Relaxed point defects in SiCAlN (Pmn21)

Each is one defect in a periodic cell, named by the atoms that it adds and removes. Nearby atoms may have rearranged, and its site needn't be the most stable one. Unless it was free, the lattice is the bulk crystal's, which may come from another functional.

C in place of one Al atom (Al15C17N16Si16, charge +1), loosely relaxed in r2SCAN:
64
Lattice="-6.1736 5.3465 5.0368 -6.1736 5.3465 -5.0368 -6.1736 -5.3465 5.0368" pbc="T T T"
N -7.686 3.242 -3.043
N -4.659 3.239 -3.043
Si -7.735 4.975 -2.499
Al -9.221 7.543 -2.428
C -10.809 4.934 -0.642
C -7.73 4.965 -0.647
N -9.272 2.179 -0.517
N -6.172 2.174 -0.508
N -3.074 2.177 -0.516
N -9.272 7.505 -0.511
Si -9.258 0.443 -0.001
Si -6.174 0.44 0.019
Si -3.088 0.442 0.001
Si -12.345 0.508 0.008
Si -9.279 5.766 0.009
Al -10.844 3.09 0.077
Al -7.725 3.12 0.076
Al -4.62 3.12 0.075
Al -10.815 8.477 0.062
C -9.242 0.384 1.863
C -6.172 0.379 1.879
C -3.104 0.384 1.865
C -12.345 5.749 1.867
C -9.307 5.676 1.881
C -12.345 0.684 1.959
N -7.751 3.177 2.01
N -4.594 3.178 2.009
N -13.644 3.018 2.084
N -11.054 3.014 2.086
Si -7.71 -0.459 2.509
Si -4.636 -0.458 2.511
Si -10.784 -0.374 2.536
Si -7.718 4.915 2.519
C -12.35 2.215 2.578
Al -9.299 2.197 2.607
Al -6.172 2.224 2.587
Si -13.822 4.885 2.551
Si -10.871 4.882 2.552
Al -15.414 7.582 2.571
Al -12.347 7.601 2.598
Al -9.277 7.581 2.571
N -12.345 2.167 4.2
C -10.789 -0.382 4.388
C -7.71 -0.412 4.391
C -16.995 4.985 4.405
C -13.885 4.965 4.396
C -10.809 4.966 4.396
C -7.697 4.986 4.405
N -6.173 -3.163 4.458
N -9.248 2.159 4.525
N -6.174 2.167 4.511
Si -12.346 0.425 4.959
Si -9.24 0.419 5.044
Si -6.173 0.434 5.03
Al -13.89 3.108 5.031
Al -10.803 3.109 5.033
Al -7.676 -2.255 5.112
Al -7.706 3.131 5.1
C -12.346 0.404 6.849
C -9.213 0.331 6.916
N -13.886 3.152 6.975
N -10.806 3.154 6.977
Si -10.8 -0.431 7.555
Al -12.346 2.229 7.591

Al in place of one N atom (Al17C16N15Si16, charge +2), loosely relaxed in r2SCAN:
64
Lattice="-6.1736 5.3465 5.0368 -6.1736 5.3465 -5.0368 -6.1736 -5.3465 5.0368" pbc="T T T"
Si -7.775 4.886 -2.468
Al -9.242 7.588 -2.447
C -10.842 5.034 -0.671
N -9.238 2.086 -0.559
C -7.883 4.79 -0.604
N -6.184 2.17 -0.511
N -3.138 2.217 -0.535
N -9.224 7.507 -0.516
Al -10.638 3.212 -0.08
Si -12.348 0.399 0.014
Si -9.254 0.393 0.018
Si -6.169 0.435 -0.001
Si -3.098 0.493 0.032
Si -9.3 5.785 0.026
Al -7.753 3.007 0.122
Al -4.68 3.139 0.092
Al -10.781 8.442 0.084
Si -6.418 5.47 0.279
Al -12.32 2.418 1.657
N -10.694 3.277 1.821
C -9.269 0.389 1.885
C -6.182 0.403 1.859
C -3.095 0.404 1.89
N -13.94 3.227 1.898
C -12.358 5.739 1.874
C -9.248 5.758 1.891
N -7.696 -2.166 2.04
N -4.627 -2.154 2.032
C -12.364 0.44 1.981
N -7.725 3.17 2.048
N -4.626 3.185 2.01
N -13.871 8.538 2.004
N -10.813 8.533 2.015
Si -10.776 -0.46 2.514
Si -7.712 -0.403 2.519
Si -4.65 -0.384 2.527
Si -13.889 4.916 2.528
Si -10.795 4.946 2.5
Al -9.282 2.245 2.611
Al -6.17 2.235 2.612
Si -7.765 4.881 2.619
Al -15.404 7.563 2.574
Al -12.355 7.574 2.608
Al -9.268 7.582 2.587
Al -11.876 1.517 3.837
C -10.884 -0.261 4.412
C -7.751 -0.312 4.372
C -16.978 4.94 4.447
C -13.871 4.911 4.399
C -10.783 5.03 4.372
N -6.15 2.188 4.529
C -7.74 4.992 4.466
N -9.191 2.21 4.566
N -6.166 -3.127 4.674
Al -7.848 -2.121 5.002
Si -6.197 0.467 5.047
Si -9.261 0.496 5.091
Al -13.854 3.061 5.142
Al -7.661 3.139 5.137
Al -10.667 3.262 5.137
C -9.278 0.379 6.938
C -12.373 0.334 7.094
Si -10.793 -0.466 7.626
Al -12.337 2.236 7.651

Al in place of one N atom (Al17C16N15Si16, charge +4), loosely relaxed in r2SCAN:
64
Lattice="-6.1736 5.3465 5.0368 -6.1736 5.3465 -5.0368 -6.1736 -5.3465 5.0368" pbc="T T T"
Si -7.762 4.878 -2.543
Al -9.246 7.595 -2.448
C -10.783 5.042 -0.656
C -7.666 5.033 -0.625
N -9.223 2.172 -0.547
N -6.172 2.18 -0.521
N -3.121 2.174 -0.548
N -9.213 7.542 -0.512
Si -9.246 0.448 0.029
Si -6.171 0.444 0.009
Si -3.096 0.45 0.03
Al -10.658 3.227 -0.046
Si -12.345 5.818 0.018
Si -9.266 5.839 0.047
Al -7.716 3.036 0.095
Al -4.628 3.039 0.095
Al -10.8 8.458 0.082
Si -6.177 5.191 0.417
Al -12.35 2.401 1.611
C -12.345 0.426 1.934
C -9.255 0.403 1.893
C -6.171 0.411 1.868
C -3.086 0.405 1.893
N -13.945 3.228 1.903
N -10.751 3.224 1.905
C -12.345 5.734 1.875
C -9.251 5.741 1.894
N -7.706 -2.154 2.041
N -4.636 -2.153 2.042
N -7.713 3.2 2.014
N -4.63 3.201 2.013
N -13.879 8.536 2.009
N -10.811 8.533 2.008
Si -10.753 -0.473 2.489
Si -7.701 -0.388 2.532
Si -4.64 -0.387 2.533
Si -13.882 4.931 2.52
Si -10.809 4.93 2.52
Al -9.27 2.248 2.588
Al -6.171 2.236 2.616
Si -7.777 4.894 2.621
Al -15.419 7.575 2.578
Al -12.346 7.566 2.592
Al -9.271 7.574 2.577
Al -12.319 1.284 3.773
C -10.854 -0.31 4.411
C -7.733 -0.304 4.38
C -13.883 4.983 4.389
C -10.805 4.985 4.388
N -9.303 2.195 4.524
N -6.172 2.194 4.531
C -16.956 4.968 4.457
C -7.733 4.97 4.459
N -6.172 -3.12 4.662
Si -6.171 -4.944 5.016
Al -7.86 -2.119 4.99
Si -9.251 0.492 5.084
Al -7.716 3.114 5.12
Al -13.928 3.203 5.165
Al -10.759 3.208 5.167
C -9.267 0.397 6.931
C -12.346 0.365 7.111
Si -10.741 -0.451 7.657
Al -12.345 2.275 7.661

Al in place of one N atom (Al17C16N15Si16, charge -2), loosely relaxed in r2SCAN:
64
Lattice="-6.1736 5.3465 5.0368 -6.1736 5.3465 -5.0368 -6.1736 -5.3465 5.0368" pbc="T T T"
Si -7.715 4.868 -2.484
Al -9.211 7.591 -2.421
C -7.793 4.826 -0.634
C -10.815 5.031 -0.637
N -9.278 2.151 -0.522
N -6.171 2.155 -0.494
N -3.065 2.152 -0.522
N -9.374 7.524 -0.509
Si -12.345 0.4 0.015
Si -6.171 0.406 0.006
Si -9.291 0.465 0.022
Si -3.051 0.465 0.022
Al -10.768 3.174 -0.035
Si -12.345 5.812 0.027
Si -9.248 5.797 0.019
Al -7.747 3.053 0.11
Al -4.596 3.053 0.11
Al -10.852 8.468 0.096
C -12.345 0.235 1.85
C -9.283 0.397 1.893
C -6.171 0.374 1.874
C -3.059 0.397 1.893
N -14.005 3.267 1.853
N -10.685 3.267 1.853
C -12.345 5.731 1.894
C -9.226 5.748 1.88
Al -12.345 2.264 1.955
N -7.723 3.145 2.024
N -4.62 3.146 2.024
N -13.885 8.483 2.009
N -10.806 8.483 2.009
N -7.806 -2.105 2.105
N -4.537 -2.105 2.105
Si -13.914 4.911 2.511
Si -10.775 4.911 2.51
Si -10.801 -0.479 2.553
Si -7.727 -0.398 2.566
Si -4.615 -0.398 2.565
Al -9.305 2.244 2.616
Al -6.171 2.224 2.604
Si -7.72 4.881 2.555
Al -15.424 7.559 2.625
Al -12.345 7.563 2.621
Al -9.267 7.559 2.625
Al -12.345 2.204 4.3
C -10.723 -0.52 4.402
C -7.701 -0.315 4.4
C -16.967 4.951 4.406
C -13.939 5.044 4.384
C -10.75 5.044 4.382
C -7.722 4.951 4.406
N -9.142 2.178 4.529
N -6.171 2.183 4.527
N -6.171 -3.173 4.907
Al -7.748 -2.173 5.002
Si -12.345 0.181 5.102
Si -9.268 0.45 5.056
Al -7.665 3.122 5.133
Al -14.128 3.253 5.2
Al -10.562 3.254 5.2
Al -12.345 2.253 6.751
C -9.289 0.401 6.917
C -12.345 0.267 6.98
Si -10.796 -0.465 7.592

Al in place of one N atom (Al17C16N15Si16, charge -4), loosely relaxed in r2SCAN:
64
Lattice="-6.1736 5.3465 5.0368 -6.1736 5.3465 -5.0368 -6.1736 -5.3465 5.0368" pbc="T T T"
Si -7.801 4.908 -2.564
Al -9.092 7.545 -2.454
C -8.111 4.758 -0.77
C -10.992 4.938 -0.679
N -3.068 2.147 -0.558
N -9.296 2.126 -0.535
N -6.164 2.191 -0.519
N -9.381 7.361 -0.502
Si -9.269 0.435 0.013
Si -6.157 0.447 -0.023
Si -3.1 0.426 -0.039
Al -10.843 3.099 -0.021
Si -9.495 5.64 0.026
Al -7.754 3.102 0.062
Al -4.583 3.096 0.089
Al -10.783 8.423 0.085
C -12.355 0.327 1.825
C -6.202 0.398 1.848
C -3.142 0.389 1.789
N -13.869 3.291 1.828
C -9.287 0.408 1.87
N -10.768 3.239 1.852
C -9.261 5.706 1.87
C -12.336 5.778 1.866
N -13.876 8.502 1.948
N -7.719 3.136 1.975
N -4.551 3.13 2.018
N -10.803 8.509 1.991
N -7.771 -2.079 2.137
N -4.573 -2.115 2.053
Si -10.823 -0.425 2.547
Si -4.649 -0.42 2.499
Si -13.877 4.926 2.487
Si -10.812 4.897 2.508
Si -7.695 4.869 2.492
Si -7.759 -0.365 2.577
Al -9.325 2.246 2.59
Al -6.146 2.237 2.576
Al -12.329 2.269 2.635
Al -15.43 7.598 2.58
Al -12.344 7.605 2.588
Al -9.264 7.574 2.565
Al -13.652 1.246 4.303
N -6.185 -3.208 4.438
C -10.687 -0.502 4.381
C -7.751 -0.296 4.407
C -16.942 4.909 4.43
C -13.908 5.047 4.365
C -10.798 4.975 4.36
C -7.726 4.956 4.363
N -9.181 2.209 4.475
N -6.176 2.2 4.494
Si -6.175 -4.928 5.011
Al -7.704 -2.187 4.999
Si -6.239 0.481 5.042
Al -10.959 2.962 5.032
Si -9.295 0.504 5.06
Al -7.712 3.135 5.08
Si -11.767 0.761 5.291
Al -13.528 3.349 5.273
C -9.253 0.403 6.929
C -12.282 0.261 7.036
Al -12.324 2.217 7.469
Si -10.75 -0.494 7.62

Al in place of one N atom (Al17C16N15Si16, charge +3, atomic moments summing to 0.5 μB), loosely relaxed in r2SCAN:
64
Lattice="-6.1736 5.3465 5.0368 -6.1736 5.3465 -5.0368 -6.1736 -5.3465 5.0368" pbc="T T T"
Si -7.765 4.887 -2.546
Al -9.24 7.596 -2.439
C -10.783 5.043 -0.662
C -7.683 5.059 -0.657
N -6.171 2.138 -0.557
N -9.211 2.185 -0.542
N -3.132 2.185 -0.542
N -9.222 7.553 -0.506
Si -6.171 0.433 -0.006
Si -9.24 0.459 0.022
Si -3.103 0.458 0.021
Al -10.664 3.225 -0.031
Si -12.345 5.816 0.01
Si -9.256 5.844 0.036
Al -7.68 3.06 0.098
Al -4.663 3.06 0.098
Al -10.799 8.472 0.077
Si -6.172 4.971 0.457
Al -12.345 2.401 1.682
C -12.345 0.43 1.934
C -9.254 0.411 1.881
C -6.171 0.415 1.86
C -3.088 0.411 1.881
N -13.948 3.235 1.906
N -10.742 3.235 1.906
C -12.345 5.735 1.865
C -9.248 5.752 1.89
N -7.704 -2.146 2.039
N -4.639 -2.146 2.04
N -7.731 3.194 2.037
N -4.612 3.195 2.037
N -13.881 8.541 1.999
N -10.808 8.541 1.999
Si -10.751 -0.459 2.491
Si -7.705 -0.381 2.525
Si -4.637 -0.382 2.525
Si -13.887 4.937 2.514
Si -10.803 4.937 2.514
Al -6.171 2.246 2.612
Al -9.277 2.25 2.598
Si -7.766 4.904 2.619
Al -15.419 7.584 2.58
Al -12.345 7.569 2.576
Al -9.271 7.584 2.58
Al -12.344 1.174 3.869
C -10.833 -0.288 4.381
C -7.733 -0.304 4.375
C -13.886 4.975 4.382
C -10.804 4.975 4.382
N -9.295 2.207 4.531
N -6.171 2.197 4.53
C -16.957 4.984 4.457
C -7.733 4.983 4.457
N -6.172 -3.113 4.676
Si -6.171 -4.929 5.023
Al -7.853 -2.121 5.005
Si -9.26 0.498 5.073
Al -7.717 3.125 5.114
Al -13.914 3.191 5.155
Al -10.776 3.191 5.155
C -9.268 0.406 6.927
C -12.345 0.378 7.098
Si -10.75 -0.443 7.656
Al -12.345 2.266 7.655

Al in place of one N atom (Al17C16N15Si16, charge +1, atomic moments summing to 0.4 μB), loosely relaxed in r2SCAN:
64
Lattice="-6.1736 5.3465 5.0368 -6.1736 5.3465 -5.0368 -6.1736 -5.3465 5.0368" pbc="T T T"
Si -7.756 4.885 -2.496
Al -9.233 7.592 -2.454
C -7.887 4.785 -0.627
C -10.851 5.036 -0.649
N -9.247 2.081 -0.539
N -6.185 2.178 -0.513
N -3.127 2.231 -0.546
N -9.228 7.507 -0.521
Al -10.695 3.185 -0.071
Si -9.258 0.383 0.015
Si -6.167 0.434 -0.005
Si -3.094 0.507 0.018
Si -9.303 5.784 0.019
Al -7.763 3.009 0.117
Al -4.672 3.155 0.075
Al -10.774 8.447 0.085
Si -6.447 5.49 0.257
Al -12.344 2.34 1.839
N -10.705 3.27 1.816
C -12.376 0.342 1.863
C -9.275 0.385 1.883
C -6.18 0.396 1.86
C -3.094 0.406 1.883
N -13.961 3.237 1.863
C -12.36 5.74 1.877
C -9.25 5.755 1.882
N -7.728 3.163 2.036
N -4.625 3.178 1.993
N -13.877 8.519 1.999
N -10.805 8.529 2.017
N -4.583 -2.13 2.122
Si -10.814 -0.437 2.498
Si -7.719 -0.411 2.514
Si -13.894 4.907 2.516
Si -10.797 4.931 2.497
Si -4.642 -0.371 2.559
Al -9.293 2.247 2.6
Al -6.17 2.235 2.603
Si -7.773 4.875 2.605
Al -15.391 7.557 2.607
Al -12.348 7.575 2.602
Al -9.259 7.585 2.578
Al -11.838 1.698 4.043
C -7.754 -0.313 4.368
C -10.909 -0.227 4.395
C -16.971 4.931 4.417
C -13.869 4.908 4.393
C -10.776 5.041 4.374
C -7.753 4.985 4.439
N -6.146 2.192 4.525
N -6.171 -3.152 4.642
N -9.187 2.221 4.555
Si -6.179 -4.964 5.028
Al -7.803 -2.138 4.999
Si -9.27 0.505 5.08
Si -6.203 0.47 5.051
Al -13.811 3.033 5.118
Al -7.657 3.143 5.13
Al -10.623 3.315 5.254
C -9.284 0.386 6.929
C -12.38 0.309 7.081
N -13.866 3.179 7.065
Si -10.794 -0.473 7.607
Al -12.325 2.227 7.621

Al in place of one N atom (Al17C16N15Si16, charge -1, atomic moments summing to 0.4 μB), loosely relaxed in r2SCAN:
64
Lattice="-6.1736 5.3465 5.0368 -6.1736 5.3465 -5.0368 -6.1736 -5.3465 5.0368" pbc="T T T"
Si -7.713 4.866 -2.495
Al -9.212 7.589 -2.431
C -7.787 4.837 -0.638
C -10.809 5.034 -0.638
N -9.278 2.155 -0.525
N -6.171 2.165 -0.497
N -3.065 2.153 -0.524
N -9.296 7.533 -0.502
Si -12.345 0.389 0.006
Si -6.172 0.428 0.002
Si -9.293 0.471 0.018
Si -3.049 0.469 0.018
Al -10.767 3.174 -0.033
Si -12.344 5.811 0.026
Si -9.241 5.792 0.022
Al -7.747 3.056 0.107
Al -4.596 3.054 0.108
Al -10.834 8.46 0.09
C -12.344 0.239 1.842
C -9.281 0.393 1.89
C -6.171 0.374 1.871
C -3.062 0.393 1.89
Al -12.345 2.258 1.929
N -13.994 3.26 1.861
N -10.695 3.26 1.861
C -12.345 5.733 1.888
C -9.226 5.743 1.878
N -7.725 3.142 2.024
N -4.618 3.142 2.025
N -13.89 8.482 2.003
N -10.801 8.482 2.003
N -7.797 -2.113 2.103
N -4.548 -2.115 2.1
Si -10.803 -0.481 2.542
Si -13.909 4.913 2.504
Si -10.781 4.913 2.504
Si -7.726 -0.39 2.567
Si -4.617 -0.391 2.566
Al -9.305 2.243 2.605
Al -6.171 2.223 2.601
Si -7.727 4.872 2.56
Al -15.418 7.553 2.623
Al -12.345 7.566 2.614
Al -9.273 7.553 2.624
Al -12.348 2.168 4.28
C -10.725 -0.513 4.399
C -7.706 -0.312 4.399
C -16.961 4.945 4.406
C -7.729 4.944 4.406
C -13.929 5.053 4.377
C -10.761 5.052 4.376
N -9.22 2.186 4.535
N -6.171 2.181 4.523
N -6.172 -3.176 4.874
Al -7.75 -2.172 5.004
Si -12.342 0.146 5.118
Si -9.274 0.445 5.058
Al -7.683 3.113 5.127
Al -14.102 3.316 5.234
Al -10.588 3.314 5.231
C -9.29 0.396 6.915
Al -12.347 2.238 6.88
C -12.344 0.255 6.99
Si -10.789 -0.475 7.597

Al in place of one N atom (Al17C16N15Si16, charge -3, atomic moments summing to 0.3 μB), loosely relaxed in r2SCAN:
64
Lattice="-6.1736 5.3465 5.0368 -6.1736 5.3465 -5.0368 -6.1736 -5.3465 5.0368" pbc="T T T"
Si -7.804 4.88 -2.577
Al -9.109 7.558 -2.462
C -8.059 4.791 -0.778
C -10.936 4.986 -0.661
N -3.09 2.118 -0.551
N -9.289 2.148 -0.53
N -6.167 2.176 -0.519
N -9.269 7.459 -0.483
Si -6.175 0.427 -0.015
Si -3.111 0.402 -0.034
Si -9.273 0.451 0.014
Al -10.833 3.123 -0.027
Si -9.418 5.687 0.023
Al -7.739 3.115 0.054
Al -4.593 3.078 0.096
Al -10.779 8.446 0.085
C -12.357 0.306 1.81
C -3.137 0.391 1.8
N -13.906 3.294 1.805
C -9.288 0.409 1.871
C -6.201 0.394 1.855
N -10.797 3.213 1.876
C -9.267 5.707 1.871
C -12.339 5.767 1.875
N -13.89 8.491 1.941
N -7.716 3.149 1.97
N -4.564 3.135 2.026
N -10.813 8.503 1.99
N -4.592 -2.111 2.072
N -7.805 -2.086 2.162
Si -10.817 -0.444 2.541
Si -4.648 -0.411 2.515
Al -12.382 2.266 2.467
Si -13.888 4.929 2.489
Si -10.821 4.888 2.515
Si -7.7 4.876 2.493
Si -7.756 -0.36 2.581
Al -9.306 2.249 2.577
Al -6.152 2.236 2.579
Al -15.441 7.595 2.584
Al -12.354 7.596 2.589
Al -9.292 7.564 2.588
Al -13.48 1.245 4.25
C -10.65 -0.526 4.377
C -7.721 -0.291 4.407
C -16.943 4.926 4.427
C -10.824 4.923 4.373
C -13.922 5.037 4.368
C -7.729 4.953 4.36
N -6.189 -3.191 4.454
N -9.192 2.205 4.458
N -6.157 2.201 4.502
Si -6.176 -4.928 5.001
Al -7.733 -2.185 4.973
Si -9.271 0.499 5.052
Si -6.215 0.485 5.05
Al -10.977 2.95 5.098
Al -7.714 3.127 5.07
Si -11.709 0.708 5.323
Al -13.733 3.312 5.286
C -9.256 0.404 6.926
C -12.284 0.284 7.048
Al -12.349 2.236 7.485
Si -10.749 -0.486 7.625

Al in place of one N atom (Al17C16N15Si16, charge -5, atomic moments summing to 0.4 μB), loosely relaxed in r2SCAN:
64
Lattice="-6.1736 5.3465 5.0368 -6.1736 5.3465 -5.0368 -6.1736 -5.3465 5.0368" pbc="T T T"
Si -7.781 4.952 -2.531
Al -9.114 7.528 -2.462
C -8.112 4.764 -0.746
C -11.034 4.889 -0.676
N -3.059 2.156 -0.567
N -9.516 7.267 -0.584
N -9.294 2.118 -0.525
N -6.157 2.188 -0.517
Si -9.258 0.422 0.01
Si -6.144 0.423 -0.007
Si -3.088 0.432 -0.048
Al -10.852 3.073 -0.006
Si -9.535 5.595 0.008
Al -7.75 3.099 0.062
Al -4.583 3.101 0.074
Al -10.788 8.409 0.069
C -12.341 0.333 1.816
C -3.135 0.376 1.778
N -13.875 3.283 1.83
C -9.278 0.408 1.869
C -6.19 0.406 1.868
N -10.781 3.228 1.866
C -9.267 5.699 1.855
C -12.337 5.777 1.866
N -7.717 3.135 1.975
N -4.555 3.137 1.996
N -13.862 8.518 1.961
N -10.788 8.504 1.979
N -4.54 -2.122 2.069
N -7.743 -2.066 2.159
Si -10.815 -0.427 2.536
Si -4.643 -0.431 2.506
Si -13.877 4.919 2.492
Si -10.811 4.895 2.509
Si -7.692 4.872 2.476
Al -9.239 7.574 2.544
Si -7.749 -0.359 2.591
Al -9.326 2.249 2.592
Al -6.141 2.242 2.583
Al -15.406 7.598 2.595
Al -12.335 7.606 2.593
Al -12.357 2.24 2.694
C -10.773 4.997 4.348
N -6.185 -3.226 4.433
C -10.7 -0.496 4.367
C -7.771 -0.284 4.419
Al -13.761 1.321 4.382
C -16.937 4.9 4.417
C -7.718 4.956 4.352
C -13.898 5.065 4.359
N -9.184 2.224 4.477
N -6.196 2.201 4.499
Si -6.168 -4.937 5.005
Al -7.698 -2.184 4.997
Si -6.253 0.479 5.043
Si -9.319 0.518 5.065
Al -10.941 2.996 5.052
Al -7.715 3.144 5.094
Si -11.795 0.787 5.236
Al -13.386 3.404 5.3
C -9.25 0.406 6.931
C -12.282 0.264 7.007
Al -12.304 2.22 7.453
Si -10.751 -0.489 7.602

Al in place of one C atom (Al17C15N16Si16, charge -1), loosely relaxed in r2SCAN:
64
Lattice="-6.1736 5.3465 5.0368 -6.1736 5.3465 -5.0368 -6.1736 -5.3465 5.0368" pbc="T T T"
Al -9.224 7.553 -2.459
Si -7.906 4.783 -2.434
C -7.772 4.915 -0.576
C -10.817 4.972 -0.643
N -9.294 2.151 -0.502
N -6.174 2.173 -0.523
N -3.056 2.152 -0.502
N -9.253 7.512 -0.536
Si -9.272 0.418 0.007
Si -6.174 0.443 0.005
Si -3.077 0.419 0.007
Si -12.348 5.794 0.015
Si -9.28 5.787 0.018
Al -10.841 3.113 0.063
Al -7.738 3.079 0.086
Al -4.611 3.079 0.086
Al -10.8 8.47 0.073
C -9.176 0.36 1.87
C -6.174 0.378 1.868
C -3.173 0.36 1.87
Al -12.348 0.492 1.87
C -12.348 5.758 1.878
C -9.246 5.754 1.86
N -7.725 3.127 1.986
N -4.624 3.128 1.986
N -13.928 3.283 1.993
N -10.768 3.283 1.993
N -13.966 8.416 2.006
N -10.73 8.416 2.005
Si -7.681 -0.435 2.529
Si -4.668 -0.435 2.529
Si -7.743 4.865 2.457
Si -13.915 4.978 2.516
Si -10.781 4.978 2.516
Si -10.617 -0.563 2.603
Al -9.299 2.207 2.578
Al -6.175 2.214 2.592
Al -15.488 7.538 2.61
Al -9.208 7.539 2.61
Al -12.348 7.602 2.585
Al -12.348 2.544 2.751
N -6.174 -3.102 4.323
C -16.937 4.927 4.294
C -7.759 4.927 4.294
C -7.705 -0.374 4.394
C -13.888 4.981 4.38
C -10.808 4.981 4.38
C -10.751 -0.432 4.461
N -9.271 2.166 4.501
N -6.175 2.178 4.524
Si -6.175 -4.876 4.739
N -12.348 2.239 4.65
Si -12.349 0.427 4.99
Al -7.682 -2.234 5.1
Si -9.243 0.441 5.054
Al -13.929 3.148 5.131
Al -10.768 3.148 5.131
Al -7.723 3.124 5.11
C -12.348 0.343 6.879
C -9.276 0.407 6.896
N -13.907 3.194 7.024
N -10.79 3.193 7.023
Si -10.78 -0.481 7.495
Al -12.348 2.242 7.486

Si in place of one N atom (Al16C16N15Si17, charge +1), loosely relaxed in r2SCAN:
64
Lattice="-6.1736 5.3465 5.0368 -6.1736 5.3465 -5.0368 -6.1736 -5.3465 5.0368" pbc="T T T"
Si -7.692 4.934 -2.579
Al -9.25 7.581 -2.446
C -10.786 4.993 -0.667
C -7.61 5.213 -0.68
N -3.108 2.083 -0.538
N -9.246 2.227 -0.545
N -6.183 2.168 -0.521
N -9.425 7.558 -0.512
Si -6.203 0.411 -0.006
Si -3.092 0.384 0.002
Si -9.273 0.49 0.003
Al -10.795 3.155 -0.019
Si -12.338 5.795 0.005
Si -9.29 5.862 0.025
Al -4.593 3.001 0.096
Al -7.7 3.131 0.067
Al -10.917 8.485 0.078
C -12.322 0.303 1.769
N -13.968 3.223 1.844
C -9.267 0.387 1.87
C -6.182 0.374 1.858
C -3.085 0.377 1.869
N -10.785 3.195 1.888
C -12.351 5.728 1.869
C -9.257 5.72 1.872
N -7.739 3.165 1.97
N -4.637 3.15 2.006
N -13.907 8.528 2.022
N -10.836 8.499 1.987
N -7.807 -2.137 2.119
Al -12.372 2.237 2.137
Si -10.798 -0.472 2.499
Si -4.636 -0.427 2.514
Si -13.906 4.901 2.487
Si -10.82 4.887 2.496
Si -7.745 4.864 2.544
Si -7.724 -0.398 2.559
Al -9.301 2.226 2.565
Al -6.192 2.218 2.585
Al -9.323 7.543 2.611
Al -15.447 7.571 2.581
Al -12.365 7.563 2.592
Si -12.803 1.857 4.323
C -10.669 -0.55 4.379
C -7.685 -0.351 4.39
C -10.838 4.907 4.377
C -7.739 4.918 4.386
C -16.953 4.97 4.404
C -13.935 5.012 4.367
N -6.19 -3.187 4.51
N -9.283 2.14 4.503
N -6.233 2.171 4.509
Si -6.177 -4.95 4.977
Al -7.775 -2.215 4.991
Si -9.224 0.413 5.044
Al -10.784 3.076 5.14
Al -7.75 3.096 5.116
Si -12.1 0.104 5.256
Al -14.204 3.3 5.279
C -9.276 0.39 6.903
C -12.324 0.28 7.034
N -10.828 3.167 7.045
Si -10.756 -0.487 7.615
Al -12.394 2.212 7.568

Si in place of one N atom (Al16C16N15Si17, charge +3), loosely relaxed in r2SCAN:
64
Lattice="-6.1736 5.3465 5.0368 -6.1736 5.3465 -5.0368 -6.1736 -5.3465 5.0368" pbc="T T T"
Si -7.793 4.877 -2.457
Al -9.247 7.586 -2.45
C -10.838 5.027 -0.675
N -9.241 2.097 -0.564
C -7.878 4.795 -0.594
N -6.185 2.17 -0.512
N -3.148 2.213 -0.53
N -9.234 7.502 -0.516
Al -10.646 3.213 -0.071
Si -9.259 0.409 0.011
Si -6.168 0.431 0.001
Si -3.105 0.479 0.034
Si -9.309 5.781 0.036
Al -7.758 3 0.128
Al -4.683 3.117 0.101
Al -10.796 8.442 0.081
Si -6.417 5.455 0.253
Al -12.313 2.423 1.689
N -10.695 3.278 1.825
C -9.262 0.396 1.877
C -6.182 0.405 1.857
C -3.099 0.401 1.89
N -13.936 3.22 1.915
C -12.356 5.74 1.873
C -9.251 5.76 1.898
C -12.362 0.443 2.042
N -7.721 3.177 2.049
N -4.631 3.197 2.009
N -13.87 8.543 2.004
N -10.814 8.534 2.014
Si -10.751 -0.471 2.493
Si -7.709 -0.397 2.521
Si -4.655 -0.387 2.522
Si -13.887 4.917 2.519
Si -10.797 4.944 2.496
Al -9.281 2.25 2.611
Al -6.172 2.234 2.613
Si -7.767 4.888 2.614
Al -15.404 7.564 2.57
Al -12.358 7.572 2.606
Al -9.274 7.578 2.594
Si -11.825 1.437 3.82
C -7.743 -0.327 4.372
C -10.868 -0.224 4.393
C -16.984 4.949 4.447
C -13.873 4.924 4.388
C -10.796 4.993 4.371
N -6.148 2.182 4.527
C -7.732 5.002 4.469
N -9.167 2.208 4.564
N -6.167 -3.123 4.679
Si -6.174 -4.921 5.037
Al -7.848 -2.131 5.017
Si -6.19 0.461 5.046
Si -9.224 0.503 5.096
Al -7.647 3.144 5.137
Al -10.627 3.232 5.135
Al -13.957 3.128 5.162
C -9.275 0.38 6.936
N -10.806 3.185 7.048
C -12.378 0.36 7.056
N -13.877 3.182 7.071
Si -10.795 -0.452 7.616
Al -12.342 2.25 7.652
